Relaxed crystal structures

Sr5As2S2 (R-3m), relaxed in r2SCAN:
{"group": "R-3m", "cell": {"a": 4.669, "c": 44.848}, "sites": [["Sr", "3a", 0, 0, 0], ["Sr", "6c", 0, 0, 0.1943], ["Sr", "6c", 0, 0, 0.405], ["As", "6c", 0, 0, 0.1142], ["S", "6c", 0, 0, 0.2974]]}

Sr5As2S2 (C2/m), relaxed in r2SCAN:
{"group": "C2/m", "cell": {"a": 14.356, "b": 4.492, "c": 11.314, "beta": 122.41}, "sites": [["Sr", "2c", 0, 0, 0.5], ["Sr", "4i", 0.6234, 0, 0.8715], ["Sr", "4i", 0.2021, 0, 0.3226], ["As", "4i", 0.2286, 0, 0.8033], ["S", "4i", 0.5928, 0, 0.3965]]}

Sr5As2S2 (Pnma), relaxed in r2SCAN:
{"group": "Pnma", "cell": {"a": 24.15, "b": 4.4, "c": 10.647}, "sites": [["Sr", "4c", 0.6698, 0.75, 0.7003], ["Sr", "4c", 0.719, 0.25, 0.9881], ["Sr", "4c", 0.5671, 0.75, 0.007], ["Sr", "4c", 0.4774, 0.75, 0.3407], ["Sr", "4c", 0.6346, 0.25, 0.3234], ["As", "4c", 0.6162, 0.25, 0.8487], ["As", "4c", 0.7203, 0.75, 0.2], ["S", "4c", 0.5304, 0.25, 0.1842], ["S", "4c", 0.4143, 0.25, 0.5053]]}

Sr3As2 (Pnma), relaxed in r2SCAN:
{"group": "Pnma", "cell": {"a": 12.25, "b": 4.521, "c": 11.703}, "sites": [["As", "4c", 0.4953, 0.25, 0.1896], ["As", "4c", 0.6924, 0.75, 0.4965], ["Sr", "4c", 0.6138, 0.75, 0.0522], ["Sr", "4c", 0.7274, 0.25, 0.3069], ["Sr", "4c", 0.4536, 0.75, 0.3708]]}

Sr5As2S2 (Pnma), relaxed in r2SCAN:
{"group": "Pnma", "cell": {"a": 8.455, "b": 4.419, "c": 29.588}, "sites": [["As", "4c", 0.7447, 0.75, 0.0207], ["Sr", "4c", 0.1088, 0.75, 0.0445], ["Sr", "4c", 0.5366, 0.25, 0.055], ["As", "4c", 0.1292, 0.25, 0.1272], ["Sr", "4c", 0.8521, 0.75, 0.1426], ["Sr", "4c", 0.3647, 0.75, 0.158], ["S", "4c", 0.6085, 0.25, 0.1531], ["Sr", "4c", 0.1094, 0.25, 0.2454], ["S", "4c", 0.8599, 0.75, 0.2447]]}

Sr5As2S2 (Pmc21), relaxed in r2SCAN:
{"group": "Pmc2_1", "cell": {"a": 4.425, "b": 58.935, "c": 8.362}, "sites": [["As", "2a", 0, 0.0143, 0.644], ["Sr", "2b", 0.5, 0.0101, 0.3466], ["Sr", "2a", 0, 0.0428, 0.0099], ["Sr", "2b", 0.5, 0.0542, 0.6201], ["As", "2b", 0.5, 0.0608, 0.2265], ["As", "2a", 0, 0.0862, 0.7582], ["Sr", "2a", 0, 0.0929, 0.3647], ["Sr", "2b", 0.5, 0.1043, 0.9744], ["As", "2b", 0.5, 0.1329, 0.3415], ["Sr", "2a", 0, 0.1369, 0.6389], ["Sr", "2a", 0, 0.157, 0.1387], ["As", "2b", 0.5, 0.1609, 0.8422], ["Sr", "2b", 0.5, 0.19, 0.4719], ["Sr", "2a", 0, 0.2007, 0.8681], ["As", "2a", 0, 0.2086, 0.2547], ["As", "2b", 0.5, 0.2332, 0.7343], ["Sr", "2b", 0.5, 0.2416, 0.1094], ["Sr", "2a", 0, 0.2488, 0.5201], ["As", "2a", 0, 0.2827, 0.1365], ["Sr", "2b", 0.5, 0.2918, 0.8567], ["Sr", "2b", 0.5, 0.2996, 0.3681], ["S", "2a", 0, 0.2974, 0.6144], ["Sr", "2a", 0, 0.3455, 0.1131], ["Sr", "2a", 0, 0.3472, 0.62], ["S", "2b", 0.5, 0.3454, 0.8686], ["S", "2b", 0.5, 0.3482, 0.3642], ["S", "2a", 0, 0.3973, 0.1156], ["S", "2a", 0, 0.398, 0.6174], ["Sr", "2b", 0.5, 0.3974, 0.8675], ["Sr", "2b", 0.5, 0.3982, 0.3655], ["Sr", "2a", 0, 0.4487, 0.116], ["Sr", "2a", 0, 0.449, 0.617], ["S", "2b", 0.5, 0.4487, 0.8668], ["S", "2b", 0.5, 0.4491, 0.3663], ["S", "2a", 0, 0.4999, 0.1166], ["Sr", "2b", 0.5, 0.4999, 0.8665]]}

Sr5As2S2 (Cmcm), relaxed in r2SCAN:
{"group": "Cmcm", "cell": {"a": 4.363, "b": 14.475, "c": 18.009}, "sites": [["As", "4a", 0, 0, 0], ["S", "8f", 0, 0.2674, 0.1097], ["As", "4c", 0, 0.516, 0.25], ["Sr", "4c", 0, 0.1605, 0.25], ["Sr", "8f", 0, 0.3631, 0.5481], ["Sr", "8f", 0, 0.0912, 0.6462]]}

Sr5As2S2 (Cmcm), relaxed in r2SCAN:
{"group": "Cmcm", "cell": {"a": 15.633, "b": 8.75, "c": 7.733}, "sites": [["Sr", "8e", 0.3245, 0, 0], ["Sr", "4c", 0, 0.2483, 0.25], ["Sr", "8g", 0.1213, 0.877, 0.25], ["S", "4c", 0, 0.5904, 0.25], ["As", "8g", 0.2979, 0.7058, 0.25], ["S", "4a", 0, 0, 0]]}

Sr5As2S2 (P-4m2), relaxed in r2SCAN:
{"group": "P-4m2", "cell": {"a": 4.359, "c": 14.664}, "sites": [["Sr", "1a", 0, 0, 0], ["As", "2g", 0, 0.5, 0.1569], ["Sr", "2g", 0, 0.5, 0.7955], ["Sr", "2g", 0, 0.5, 0.3936], ["S", "2g", 0, 0.5, 0.5973]]}

Sr5As2S2 (C2/m), relaxed in r2SCAN:
{"group": "I2/m", "cell": {"a": 9.945, "b": 6.151, "c": 9.978, "beta": 91.39}, "sites": [["Sr", "2b", 0, 0.5, 0], ["Sr", "4i", 0.3293, 0, 0.1149], ["Sr", "4i", 0.8882, 0, 0.3232], ["As", "4i", 0.2071, 0, 0.3957], ["S", "4i", 0.3913, 0, 0.79]]}

Sr3As2 (Cmcm), relaxed in r2SCAN:
{"group": "Cmcm", "cell": {"a": 4.445, "b": 14.718, "c": 10.433}, "sites": [["As", "4a", 0, 0, 0], ["As", "4c", 0, 0.2495, 0.25], ["Sr", "4c", 0, 0.8962, 0.25], ["Sr", "8f", 0, 0.6397, 0.4329]]}

Sr5As2S2 (P21/c), relaxed in r2SCAN:
{"group": "P2_1/c", "cell": {"a": 8.707, "b": 8.412, "c": 8.101, "beta": 116.01}, "sites": [["Sr", "2a", 0, 0, 0], ["Sr", "4e", 0.2233, 0.1258, 0.7108], ["Sr", "4e", 0.375, 0.72, 0.9392], ["As", "4e", 0.403, 0.0503, 0.181], ["S", "4e", 0.025, 0.6802, 0.1849]]}

Sr5As2S2 (P21/c), relaxed in r2SCAN+rVV10:
{"group": "P2_1/c", "cell": {"a": 8.643, "b": 8.375, "c": 8.045, "beta": 115.72}, "sites": [["Sr", "2a", 0, 0, 0], ["Sr", "4e", 0.2245, 0.1261, 0.712], ["Sr", "4e", 0.373, 0.719, 0.9405], ["As", "4e", 0.4029, 0.0499, 0.1805], ["S", "4e", 0.025, 0.6795, 0.1833]]}
